Relaxed structures from a DFT study of MoH2(cyclo[CCHCHCHCH])Cp adsorbed on Si-terminated Mo5Si3(110)

They can include metastable forms and reference structures, such as a clean host or a free molecule. Learned potentials proposed many of the starting structures, and made any amorphous part.

A slab (C10H11Mo51Si40), relaxed in rev-vdW-DF2 with the first 35 atoms held:
112
Lattice="14.0363 0 0 -6.6495 11.9353 0 0 0 25" pbc="T T F"
Si 1.071 0.597 6
Si 3.213 1.79 6
Si 5.356 2.984 6
Si 7.498 4.177 6
Si 9.64 5.371 6
Si -2.254 6.564 6
Si -0.111 7.758 6
Si 2.031 8.951 6
Si 4.173 10.145 6
Si 6.316 11.339 6
Mo 5.286 0.589 7.01
Mo 10.893 0.604 7.01
Mo 1.141 2.991 7.01
Mo 9.571 2.977 7.01
Mo -0.181 5.364 7.01
Mo 5.425 5.378 7.01
Mo -4.326 7.765 7.01
Mo 4.104 7.751 7.01
Mo -5.648 10.138 7.01
Mo -0.042 10.152 7.01
Si 8.089 0.597 7.129
Si -1.662 2.984 7.129
Si 2.622 5.371 7.129
Si 6.907 7.758 7.129
Si -2.845 10.145 7.129
Mo 2.634 0.311 8.058
Mo -0.491 0.882 8.058
Mo 6.918 2.699 8.058
Mo 3.793 3.269 8.058
Mo -2.833 5.086 8.058
Mo 8.078 5.656 8.058
Mo 1.451 7.473 8.058
Mo -1.674 8.043 8.058
Mo 5.736 9.86 8.058
Mo 2.611 10.43 8.058
Mo 7.036 0.01 9.426
Si 4.845 1.4 9.379
Si 1.571 2.186 9.386
Mo 11.306 2.395 9.436
Mo -0.605 3.567 9.425
Si 9.133 3.777 9.391
Si 5.868 4.566 9.378
Mo 1.567 4.787 9.423
Mo 3.674 5.952 9.417
Si -0.646 6.159 9.38
Si -3.872 6.959 9.381
Mo 5.85 7.172 9.419
Mo 7.963 8.343 9.414
Si 3.651 8.558 9.379
Si 0.414 9.354 9.382
Mo -3.898 9.562 9.417
Mo -1.789 10.732 9.424
Si -6.096 10.956 9.373
Si 4.685 11.748 9.388
Mo 9.146 1.185 9.458
Mo 2.661 0.298 10.707
Mo 6.955 2.688 10.742
Mo 3.75 3.281 10.741
Mo 8.058 5.676 10.694
Mo 1.457 7.446 10.733
Mo -1.682 8.077 10.724
Mo 5.747 9.843 10.686
Mo 13.502 0.862 10.775
Mo 11.182 5.059 10.765
Mo 2.643 10.481 10.757
Mo 5.286 0.59 11.728
Mo -0.156 5.394 11.734
Mo 5.397 5.387 11.719
Mo 4.102 7.721 11.72
Mo -4.319 7.782 11.727
Mo 8.411 10.093 11.705
Mo -0.032 10.155 11.734
Si 8.07 0.591 11.826
Mo 1.13 3.009 11.767
Si 12.339 2.998 11.771
Si 2.609 5.363 11.826
Si 6.906 7.758 11.822
Si -2.832 10.153 11.833
Mo 10.908 0.603 11.886
Mo 9.517 2.99 11.877
Si 1.097 0.504 12.729
Si 5.349 2.983 12.743
Si 4.238 10.048 12.732
Si 3.222 1.778 12.787
Si 7.436 4.262 12.752
Si 9.573 5.464 12.756
Si -2.245 6.56 12.763
Si -0.117 7.779 12.766
Si 2.037 8.955 12.753
Si 6.393 11.207 12.835
H 0.246 3.038 13.461
H -1.644 3.147 13.543
C 10.938 1.326 14.005
Mo -0.873 1.642 13.971
C 10.036 2.483 14.131
H 10.433 3.494 14.255
C 10.247 0.262 14.683
C 8.879 2.063 14.856
H 4.016 11.216 14.903
H 8.04 2.706 15.127
C 8.996 0.706 15.16
H 1.357 3.129 15.434
H 1.55 0.437 15.491
C 0.641 1.013 15.645
H 8.252 0.09 15.661
C 0.547 2.439 15.656
C 13.392 0.486 15.982
C -0.787 2.795 16.004
H -1.176 3.807 16.09
H 6.496 11.37 16.104
C 12.519 1.595 16.217
H 11.477 1.536 16.517

A slab (C10H11Mo51Si40), relaxed in rev-vdW-DF2 with the first 35 atoms held:
112
Lattice="14.0363 0 0 -6.6495 11.9353 0 0 0 25" pbc="T T F"
Si 1.071 0.597 6
Si 3.213 1.79 6
Si 5.356 2.984 6
Si 7.498 4.177 6
Si 9.64 5.371 6
Si -2.254 6.564 6
Si -0.111 7.758 6
Si 2.031 8.951 6
Si 4.173 10.145 6
Si 6.316 11.339 6
Mo 5.286 0.589 7.01
Mo 10.893 0.604 7.01
Mo 1.141 2.991 7.01
Mo 9.571 2.977 7.01
Mo -0.181 5.364 7.01
Mo 5.425 5.378 7.01
Mo -4.326 7.765 7.01
Mo 4.104 7.751 7.01
Mo -5.648 10.138 7.01
Mo -0.042 10.152 7.01
Si 8.089 0.597 7.129
Si -1.662 2.984 7.129
Si 2.622 5.371 7.129
Si 6.907 7.758 7.129
Si -2.845 10.145 7.129
Mo 2.634 0.311 8.058
Mo -0.491 0.882 8.058
Mo 6.918 2.699 8.058
Mo 3.793 3.269 8.058
Mo -2.833 5.086 8.058
Mo 8.078 5.656 8.058
Mo 1.451 7.473 8.058
Mo -1.674 8.043 8.058
Mo 5.736 9.86 8.058
Mo 2.611 10.43 8.058
Mo 7.024 0.019 9.428
Mo 9.143 1.182 9.423
Si 4.823 1.407 9.373
Si 1.596 2.179 9.386
Mo 11.319 2.4 9.423
Mo -0.61 3.563 9.424
Si 9.123 3.776 9.387
Si 5.862 4.568 9.37
Mo 1.564 4.787 9.43
Mo 3.671 5.957 9.428
Si -0.64 6.16 9.378
Si -3.873 6.958 9.381
Mo 5.859 7.176 9.416
Mo 7.963 8.349 9.424
Si 3.658 8.559 9.381
Si 0.415 9.354 9.376
Mo -3.895 9.559 9.423
Mo -1.793 10.724 9.409
Si -6.079 10.954 9.384
Si 4.685 11.733 9.373
Mo 13.529 0.907 10.736
Mo 6.934 2.712 10.735
Mo 8.093 5.691 10.711
Mo 1.464 7.433 10.721
Mo -1.678 8.066 10.727
Mo 5.758 9.84 10.722
Mo 2.595 10.457 10.742
Mo 2.668 0.275 10.762
Mo 3.743 3.301 10.771
Mo 11.198 5.046 10.753
Mo 5.319 0.527 11.695
Mo 10.911 0.608 11.717
Mo 1.094 3.002 11.73
Mo -0.179 5.343 11.732
Mo 5.439 5.469 11.693
Mo -4.318 7.775 11.733
Mo 4.108 7.762 11.733
Mo -0.055 10.111 11.728
Mo 8.387 10.13 11.735
Si 8.113 0.623 11.831
Mo 9.573 2.963 11.756
Si 12.352 2.971 11.839
Si 2.629 5.375 11.848
Si 6.928 7.774 11.833
Si -2.841 10.14 11.823
Si 5.315 3.136 12.676
Si 1.034 0.605 12.763
Si 3.171 1.778 12.788
Si 7.471 4.272 12.769
Si 9.65 5.385 12.797
Si -2.252 6.567 12.753
Si -0.103 7.732 12.761
Si 2.031 8.935 12.757
Si 4.188 10.143 12.752
Si 6.311 11.328 12.761
H 5.894 0.55 13.521
Mo 7.148 1.838 13.971
H 7.374 3.574 14.328
H 2.37 11.371 14.303
C 5.08 2.657 14.557
C 3.84 1.794 14.696
C 8.522 0.217 14.872
H 3.978 0.718 14.872
H 10.044 1.875 14.894
C 9.068 1.502 15.194
C 4.804 3.821 15.309
H 5.439 4.709 15.322
C 7.252 0.099 15.519
H -0.055 11.169 15.467
C 2.957 2.521 15.601
H 1.976 2.165 15.911
C 3.534 3.728 15.938
C 8.122 2.171 16.037
C 7.008 1.303 16.233
H 8.241 3.161 16.472
H 3.076 4.51 16.543
H 6.118 1.533 16.814

A slab (C10H11Mo51Si40), relaxed in rev-vdW-DF2 with the first 35 atoms held:
112
Lattice="14.0363 0 0 -6.6495 11.9353 0 0 0 25" pbc="T T F"
Si 1.071 0.597 6
Si 3.213 1.79 6
Si 5.356 2.984 6
Si 7.498 4.177 6
Si 9.64 5.371 6
Si -2.254 6.564 6
Si -0.111 7.758 6
Si 2.031 8.951 6
Si 4.173 10.145 6
Si 6.316 11.339 6
Mo 5.286 0.589 7.01
Mo 10.893 0.604 7.01
Mo 1.141 2.991 7.01
Mo 9.571 2.977 7.01
Mo -0.181 5.364 7.01
Mo 5.425 5.378 7.01
Mo -4.326 7.765 7.01
Mo 4.104 7.751 7.01
Mo -5.648 10.138 7.01
Mo -0.042 10.152 7.01
Si 8.089 0.597 7.129
Si -1.662 2.984 7.129
Si 2.622 5.371 7.129
Si 6.907 7.758 7.129
Si -2.845 10.145 7.129
Mo 2.634 0.311 8.058
Mo -0.491 0.882 8.058
Mo 6.918 2.699 8.058
Mo 3.793 3.269 8.058
Mo -2.833 5.086 8.058
Mo 8.078 5.656 8.058
Mo 1.451 7.473 8.058
Mo -1.674 8.043 8.058
Mo 5.736 9.86 8.058
Mo 2.611 10.43 8.058
Mo 9.147 1.19 9.405
Si 4.831 1.379 9.378
Si 1.588 2.176 9.396
Mo 11.323 2.402 9.425
Mo -0.607 3.569 9.426
Si 9.113 3.769 9.385
Si 5.873 4.567 9.371
Mo 1.565 4.79 9.428
Mo 3.677 5.956 9.426
Si -0.636 6.169 9.379
Si -3.871 6.963 9.376
Mo 5.85 7.183 9.409
Mo 7.954 8.351 9.417
Si 3.652 8.558 9.385
Si 0.409 9.348 9.384
Mo -3.91 9.557 9.387
Mo -1.79 10.72 9.419
Si -6.077 10.959 9.379
Si 4.685 11.736 9.37
Mo 7.037 0.006 9.451
Mo -0.502 0.906 10.727
Mo 3.753 3.278 10.727
Mo 11.206 5.046 10.74
Mo 8.083 5.691 10.697
Mo 1.456 7.448 10.722
Mo -1.67 8.071 10.746
Mo 5.748 9.848 10.725
Mo 2.577 10.445 10.742
Mo 2.696 0.305 10.799
Mo 6.881 2.676 10.772
Mo 10.922 0.604 11.716
Mo 9.572 2.968 11.743
Mo -0.173 5.327 11.726
Mo 5.421 5.505 11.683
Mo 4.103 7.782 11.745
Mo 9.705 7.765 11.717
Si -2.926 10.099 11.736
Mo 8.378 10.137 11.722
Mo 5.373 0.552 11.802
Si 8.184 0.632 11.796
Mo 1.132 2.986 11.759
Si 12.365 2.971 11.839
Si 2.616 5.371 11.832
Si 6.925 7.788 11.83
Mo -0.073 10.114 11.819
Si 5.256 3.27 12.722
Si 7.464 4.273 12.742
Si -2.255 6.558 12.748
Si 1.037 0.607 12.76
Si 9.642 5.385 12.78
Si -0.098 7.692 12.773
Si 2.036 8.926 12.775
Si 4.163 10.172 12.768
Si 6.315 11.331 12.766
Si 3.218 1.746 12.882
H 7.874 0.423 13.488
C -1.114 11.153 13.826
H -0.125 10.625 13.919
C 5.477 0.65 14.005
Mo 7.198 1.96 13.97
H 5.647 2.866 14.263
C -2.306 10.565 14.461
C 4.097 0.942 14.585
H -2.48 9.494 14.565
H 10.108 2.52 14.78
C -3.117 11.561 14.921
C 9.137 2.308 15.219
H 9.154 0.071 15.389
H 4.017 1.718 15.36
H -4.083 11.418 15.403
C 8.634 1.013 15.555
C 8.154 3.273 15.612
H 8.262 4.352 15.551
C 7.349 1.172 16.151
C 7.051 2.565 16.193
H 6.705 0.37 16.503
H 6.158 3.014 16.619

A slab (C10H11Mo51Si40), relaxed in rev-vdW-DF2 with the first 35 atoms held:
112
Lattice="14.0363 0 0 -6.6495 11.9353 0 0 0 25" pbc="T T F"
Si 1.071 0.597 6
Si 3.213 1.79 6
Si 5.356 2.984 6
Si 7.498 4.177 6
Si 9.64 5.371 6
Si -2.254 6.564 6
Si -0.111 7.758 6
Si 2.031 8.951 6
Si 4.173 10.145 6
Si 6.316 11.339 6
Mo 5.286 0.589 7.01
Mo 10.893 0.604 7.01
Mo 1.141 2.991 7.01
Mo 9.571 2.977 7.01
Mo -0.181 5.364 7.01
Mo 5.425 5.378 7.01
Mo -4.326 7.765 7.01
Mo 4.104 7.751 7.01
Mo -5.648 10.138 7.01
Mo -0.042 10.152 7.01
Si 8.089 0.597 7.129
Si -1.662 2.984 7.129
Si 2.622 5.371 7.129
Si 6.907 7.758 7.129
Si -2.845 10.145 7.129
Mo 2.634 0.311 8.058
Mo -0.491 0.882 8.058
Mo 6.918 2.699 8.058
Mo 3.793 3.269 8.058
Mo -2.833 5.086 8.058
Mo 8.078 5.656 8.058
Mo 1.451 7.473 8.058
Mo -1.674 8.043 8.058
Mo 5.736 9.86 8.058
Mo 2.611 10.43 8.058
Mo 9.154 1.173 9.43
Si 4.849 1.397 9.38
Si 1.586 2.186 9.376
Mo 11.322 2.396 9.428
Mo -0.613 3.57 9.422
Si 9.116 3.761 9.399
Si 5.881 4.561 9.367
Mo 1.558 4.793 9.421
Mo 3.673 5.959 9.415
Si -0.647 6.172 9.382
Si -3.875 6.955 9.383
Mo 5.857 7.176 9.406
Mo 7.967 8.346 9.42
Si 3.651 8.566 9.38
Si 0.412 9.361 9.391
Mo -3.893 9.56 9.431
Mo -1.785 10.731 9.449
Si -6.077 10.949 9.376
Si 4.681 11.717 9.366
Mo 7.04 0.013 9.466
Mo 2.665 0.305 10.749
Mo 13.53 0.897 10.73
Mo 3.749 3.296 10.699
Mo 8.078 5.691 10.714
Mo 1.447 7.444 10.722
Mo -1.666 8.096 10.742
Mo 5.786 9.841 10.697
Mo 6.917 2.685 10.769
Mo 11.184 5.041 10.755
Mo 2.592 10.434 10.789
Mo 10.937 0.626 11.698
Mo 1.12 2.987 11.723
Mo -0.198 5.343 11.719
Mo 5.387 5.453 11.678
Mo 4.124 7.747 11.721
Mo -4.331 7.784 11.727
Mo -5.638 10.142 11.732
Mo 5.243 0.615 11.761
Mo 9.568 2.954 11.808
Si 12.364 2.976 11.833
Si 2.6 5.372 11.827
Si 6.919 7.771 11.83
Mo -0.024 10.141 11.84
Si -2.829 10.169 11.849
Si 8.116 0.6 11.868
Si 5.275 3.135 12.725
Si 7.416 4.285 12.739
Si -2.276 6.568 12.741
Si 4.25 10.113 12.697
Si 1.065 0.595 12.757
Si 3.169 1.833 12.798
Si 9.624 5.397 12.797
Si -0.143 7.692 12.756
Si 2.089 8.846 12.82
Si 6.324 11.333 12.774
H 5.843 0.868 13.585
H 8.975 2.358 13.592
C 8.007 0.03 13.852
Mo 7.168 2.061 13.987
C 0.579 10.705 14.011
H 10.076 0.575 14.523
H -0.407 10.759 14.49
C 2.641 11.752 14.474
C 1.564 9.709 14.597
C 2.741 10.476 14.989
H 1.188 8.916 15.253
H 4.982 3.671 15.462
C 5.892 3.102 15.636
H 7.497 4.676 15.568
H 3.584 10.076 15.554
C 7.218 3.633 15.692
H 5.123 1.021 15.995
C 5.964 1.709 15.959
C 8.104 2.565 16.054
C 7.32 1.393 16.238
H 9.18 2.649 16.186
H 7.699 0.411 16.503

A slab (Mo50Si40), relaxed in rev-vdW-DF2 with the first 35 atoms held:
90
Lattice="14.0363 0 0 -6.6495 11.9353 0 0 0 20" pbc="T T F"
Si 1.071 0.597 6
Si 3.213 1.79 6
Si 5.356 2.984 6
Si 7.498 4.177 6
Si 9.64 5.371 6
Si -2.254 6.564 6
Si -0.111 7.758 6
Si 2.031 8.951 6
Si 4.173 10.145 6
Si 6.316 11.339 6
Mo 5.286 0.589 7.01
Mo 10.893 0.604 7.01
Mo 1.141 2.991 7.01
Mo 9.571 2.977 7.01
Mo -0.181 5.364 7.01
Mo 5.425 5.378 7.01
Mo -4.326 7.765 7.01
Mo 4.104 7.751 7.01
Mo -5.648 10.138 7.01
Mo -0.042 10.152 7.01
Si 8.089 0.597 7.129
Si -1.662 2.984 7.129
Si 2.622 5.371 7.129
Si 6.907 7.758 7.129
Si -2.845 10.145 7.129
Mo 2.634 0.311 8.058
Mo -0.491 0.882 8.058
Mo 6.918 2.699 8.058
Mo 3.793 3.269 8.058
Mo -2.833 5.086 8.058
Mo 8.078 5.656 8.058
Mo 1.451 7.473 8.058
Mo -1.674 8.043 8.058
Mo 5.736 9.86 8.058
Mo 2.611 10.43 8.058
Mo 7.036 0.011 9.427
Mo 9.142 1.182 9.427
Si 4.838 1.394 9.378
Si 1.589 2.187 9.377
Mo 11.321 2.399 9.427
Mo -0.609 3.569 9.427
Si 9.123 3.781 9.377
Si 5.873 4.574 9.378
Mo 1.57 4.786 9.428
Mo 3.675 5.957 9.428
Si -0.628 6.167 9.378
Si -3.879 6.961 9.378
Mo 5.854 7.173 9.427
Mo 7.959 8.343 9.427
Si 3.656 8.555 9.378
Si 0.406 9.349 9.377
Mo -3.898 9.559 9.428
Mo -1.793 10.73 9.427
Si -6.096 10.942 9.378
Si 4.691 11.736 9.377
Mo 2.647 0.287 10.726
Mo -0.504 0.907 10.726
Mo 6.932 2.674 10.726
Mo 3.78 3.294 10.726
Mo -2.82 5.06 10.726
Mo 8.065 5.681 10.726
Mo 1.465 7.448 10.726
Mo -1.687 8.068 10.726
Mo 5.75 9.836 10.726
Mo 2.598 10.455 10.726
Mo 5.287 0.591 11.73
Mo 10.892 0.602 11.729
Mo 1.141 2.99 11.729
Mo 9.572 2.978 11.729
Mo -0.18 5.366 11.73
Mo 5.425 5.376 11.73
Mo 4.104 7.754 11.73
Mo 9.709 7.763 11.73
Mo -5.647 10.14 11.73
Mo -0.043 10.149 11.73
Si 8.089 0.596 11.84
Si -1.662 2.984 11.84
Si 2.622 5.371 11.84
Si 6.907 7.758 11.84
Si -2.845 10.145 11.84
Si 1.071 0.597 12.755
Si 3.214 1.79 12.752
Si 5.356 2.984 12.755
Si 7.498 4.177 12.752
Si 9.64 5.37 12.755
Si -2.254 6.564 12.753
Si -0.111 7.758 12.755
Si 2.031 8.952 12.752
Si 4.174 10.146 12.756
Si 6.316 11.339 12.752
